Relaxed surfaces of SnBi2Te4 (R-3m)

Miller indices refer to the conventional cell with roughly a = 4.4 Å, c = 43.0 Å. A slab's termination, or an adsorbate's site, needn't be the most stable one. Unless it was free, the lattice is the bulk crystal's, which may come from another functional.

A (0001) slab (2 Bi, 1 Sn and 4 Te atoms), relaxed in RPBE:
7
Lattice="4.4016 0 0 -2.2008 3.8119 0 0 0 25.8007" pbc="T T F"
Te 0 0 7.094
Bi 2.201 1.271 8.832
Te 0 2.541 10.975
Sn 0 0 12.9
Te 2.201 1.271 14.826
Bi 0 2.541 16.969
Te 0 0 18.707

A (0001) slab with H added as an adsorbate (6 Bi, 1 H, 3 Sn and 12 Te atoms, net moment 1 μB), relaxed in RPBE with the first 15 atoms held:
22
Lattice="0 7.6238 0 -6.6024 3.8119 0 0 0 25.8007" pbc="T T F"
Te 0 0 5.844
Te -2.201 3.812 5.844
Te -4.402 7.624 5.844
Bi -2.201 1.271 7.582
Bi -4.402 5.083 7.582
Bi 0 5.083 7.582
Te -4.402 2.541 9.725
Te 0 2.541 9.725
Te -2.201 6.353 9.725
Sn 0 0 11.65
Sn -2.201 3.812 11.65
Sn -4.402 7.624 11.65
Te -2.201 1.271 13.576
Te -4.402 5.083 13.576
Te 0 5.083 13.576
Bi -0.056 2.593 15.721
Bi -2.274 6.375 15.72
Bi -4.391 10.158 15.653
Te -2.265 3.852 17.434
Te -4.47 7.655 17.436
Te -0.285 7.785 17.746
H -1.596 8.535 18.555

A (0001) slab with H added as an adsorbate (6 Bi, 1 H, 3 Sn and 12 Te atoms), relaxed in RPBE with the first 15 atoms held:
22
Lattice="0 7.6238 0 -6.6024 3.8119 0 0 0 25.8007" pbc="T T F"
Te 0 0 5.844
Te -2.201 3.812 5.844
Te -4.402 7.624 5.844
Bi -2.201 1.271 7.582
Bi -4.402 5.083 7.582
Bi 0 5.083 7.582
Te -4.402 2.541 9.725
Te 0 2.541 9.725
Te -2.201 6.353 9.725
Sn 0 0 11.65
Sn -2.201 3.812 11.65
Sn -4.402 7.624 11.65
Te -2.201 1.271 13.576
Te -4.402 5.083 13.576
Te 0 5.083 13.576
Bi -4.397 2.543 15.718
Bi -2.197 6.357 15.718
Bi -6.6 6.354 17.253
Te -2.659 4.082 17.69
Te -3.935 7.893 17.688
Te -6.598 10.904 17.69
H -6.594 6.358 19.073

A (0001) slab (6 Bi, 3 Sn and 12 Te atoms), relaxed in RPBE with the first 15 atoms held:
21
Lattice="0 7.6238 0 -6.6024 3.8119 0 0 0 25.8007" pbc="T T F"
Te 0 0 5.844
Te -2.201 3.812 5.844
Te -4.402 7.624 5.844
Bi -2.201 1.271 7.582
Bi -4.402 5.083 7.582
Bi 0 5.083 7.582
Te -4.402 2.541 9.725
Te 0 2.541 9.725
Te -2.201 6.353 9.725
Sn 0 0 11.65
Sn -2.201 3.812 11.65
Sn -4.402 7.624 11.65
Te -2.201 1.271 13.576
Te -4.402 5.083 13.576
Te 0 5.083 13.576
Bi -4.404 2.543 15.7
Bi -0.006 2.546 15.719
Bi -2.208 6.356 15.719
Te -0.001 0.001 17.454
Te -2.212 3.814 17.459
Te -4.409 7.633 17.459
